Relaxed structures from a DFT study of the antiphase boundary on (1 1 0) with displacement vector 1/2[1 -1 0] in L12 Al3Li

They can include metastable forms and reference structures, such as a clean host or a free molecule. Learned potentials proposed many of the starting structures, and made any amorphous part.

The faulted cell (39 Al and 13 Li atoms), relaxed in r2SCAN:
52
Lattice="4.0009 0 0.0018 0 5.6582 0.001 0.017 2.8355 36.8533" pbc="T T T"
Li 0 0 0
Al 0 2.829 0
Al 2.001 1.418 1.415
Al 2.001 4.247 1.414
Li 0.001 2.835 2.82
Al 0.002 5.664 2.825
Al 2.003 1.423 4.237
Al 2.002 4.25 4.237
Li 0.004 5.667 5.647
Al 0.004 2.837 5.658
Al 2.005 1.416 7.069
Al 2.007 4.261 7.068
Li 0.007 2.839 8.445
Al 0.007 5.668 8.5
Al 2.01 1.431 9.921
Al 2.01 4.242 9.922
Al 0.012 5.664 11.342
Li 0.011 2.834 11.398
Al 2.013 1.41 12.773
Al 2.015 4.257 12.773
Al 0.014 2.833 14.182
Li 0.014 5.663 14.194
Al 2.016 1.42 15.604
Al 2.015 4.248 15.604
Li 0.016 2.834 17.017
Al 0.016 5.663 17.016
Al 2.017 1.421 18.426
Al 2.017 4.25 18.426
Al 0.018 2.837 19.835
Li 0.018 5.666 19.834
Al 2.019 4.252 21.249
Al 2.018 7.08 21.249
Li 0.02 2.837 22.657
Al 0.02 5.667 22.669
Al 2.02 4.243 24.08
Al 2.022 7.09 24.079
Al 0.022 2.836 25.509
Li 0.023 5.666 25.453
Al 2.025 4.258 26.931
Al 2.025 7.069 26.932
Al 0.027 2.832 28.351
Li 0.027 5.661 28.406
Al 2.028 4.239 29.784
Al 2.03 7.084 29.784
Li 0.03 2.833 31.203
Al 0.03 5.663 31.193
Al 2.033 4.25 32.616
Al 2.032 7.077 32.616
Al 0.032 2.836 34.026
Li 0.033 5.665 34.031
Al 2.034 4.253 35.439
Al 2.034 7.082 35.438
